Relaxed surfaces of MnFeGe2Co4 (P4/mmm)

Miller indices refer to the conventional cell with roughly a = 4.0 Å, c = 5.7 Å. A slab's termination, or an adsorbate's site, needn't be the most stable one. Unless it was free, the lattice is the bulk crystal's, which may come from another functional.

A (112) slab with H added as an adsorbate (16 Co, 4 Fe, 8 Ge, 1 H and 4 Mn atoms, net moment 42.2 μB), relaxed in RPBE with the first 16 atoms held:
33
Lattice="5.7828 0 0 0 8.1942 0 0 0 20.4665" pbc="T T F"
Ge 2.891 0.041 5.787
Fe 0 0.016 5.93
Mn 0 4.123 5.854
Ge 2.891 4.097 5.855
Co 1.478 2.038 6.015
Co 4.304 2.038 6.015
Co 1.515 6.199 6.027
Co 4.268 6.199 6.027
Co 1.456 0.011 7.929
Co 4.327 0.011 7.929
Ge 0 6.166 7.95
Ge 0 2.081 7.962
Mn 2.891 2.072 7.995
Co 1.457 4.138 7.971
Co 4.325 4.138 7.971
Fe 2.891 6.173 7.99
Mn 0 0.034 9.966
Ge 2.891 0.023 10.011
Co 1.441 2.099 10.041
Co 4.342 2.099 10.041
Fe 0 4.128 9.988
Ge 2.891 4.131 9.988
Co 1.436 6.16 9.999
Co 4.347 6.16 9.999
Co 1.402 0.075 11.946
Co 4.381 0.076 11.946
Co 1.4 4.112 11.953
Co 4.382 4.112 11.953
Fe 2.891 2.058 12.06
Ge 0 6.198 12.12
Mn 2.891 6.203 12.143
Ge 0 2.085 12.172
H 2.891 4.315 12.865

A (112) slab with N added as an adsorbate (16 Co, 4 Fe, 8 Ge, 4 Mn and 1 N atoms, net moment 40.7 μB), relaxed in RPBE with the first 16 atoms held:
33
Lattice="5.7828 0 0 0 8.1942 0 0 0 20.4665" pbc="T T F"
Ge 2.891 0.041 5.787
Fe 0 0.016 5.93
Mn 0 4.123 5.854
Ge 2.891 4.097 5.855
Co 1.478 2.038 6.015
Co 4.304 2.038 6.015
Co 1.515 6.199 6.027
Co 4.268 6.199 6.027
Co 1.456 0.011 7.929
Co 4.327 0.011 7.929
Ge 0 6.166 7.95
Ge 0 2.081 7.962
Mn 2.891 2.072 7.995
Co 1.457 4.138 7.971
Co 4.325 4.138 7.971
Fe 2.891 6.173 7.99
Fe 0 4.123 9.944
Mn 0 0.033 9.994
Ge 2.891 0.026 10.014
Ge 2.891 4.13 9.953
Co 1.45 6.139 10.029
Co 4.333 6.139 10.029
Co 1.458 2.113 10.068
Co 4.325 2.113 10.068
Co 1.471 0.073 11.979
Co 4.312 0.073 11.979
Co 1.295 4.124 11.97
Co 4.487 4.124 11.97
Ge 0 2.032 12.137
Ge 0 6.252 12.109
Fe 2.891 2.175 12.162
Mn 2.891 6.097 12.234
N 2.891 4.107 12.763

A (112) slab (16 Co, 4 Fe, 8 Ge and 4 Mn atoms, net moment 42.5 μB), relaxed in RPBE with the first 16 atoms held:
32
Lattice="5.7828 0 0 0 8.1942 0 0 0 20.4665" pbc="T T F"
Ge 2.891 0.041 5.787
Fe 0 0.016 5.93
Mn 0 4.123 5.854
Ge 2.891 4.097 5.855
Co 1.478 2.038 6.015
Co 4.304 2.038 6.015
Co 1.515 6.199 6.027
Co 4.268 6.199 6.027
Co 1.456 0.011 7.929
Co 4.327 0.011 7.929
Ge 0 6.166 7.95
Ge 0 2.081 7.962
Mn 2.891 2.072 7.995
Co 1.457 4.138 7.971
Co 4.325 4.138 7.971
Fe 2.891 6.173 7.99
Mn 0 0.034 9.97
Ge 2.891 0.027 10.002
Co 1.436 2.096 10.038
Co 4.347 2.096 10.038
Fe 0 4.127 9.975
Ge 2.891 4.135 10.018
Co 1.435 6.163 9.996
Co 4.348 6.163 9.996
Co 1.374 4.102 11.941
Co 4.409 4.102 11.941
Co 1.413 0.069 11.95
Co 4.37 0.069 11.95
Fe 2.891 2.092 12.037
Ge 0 6.205 12.109
Mn 2.891 6.177 12.113
Ge 0 2.064 12.174
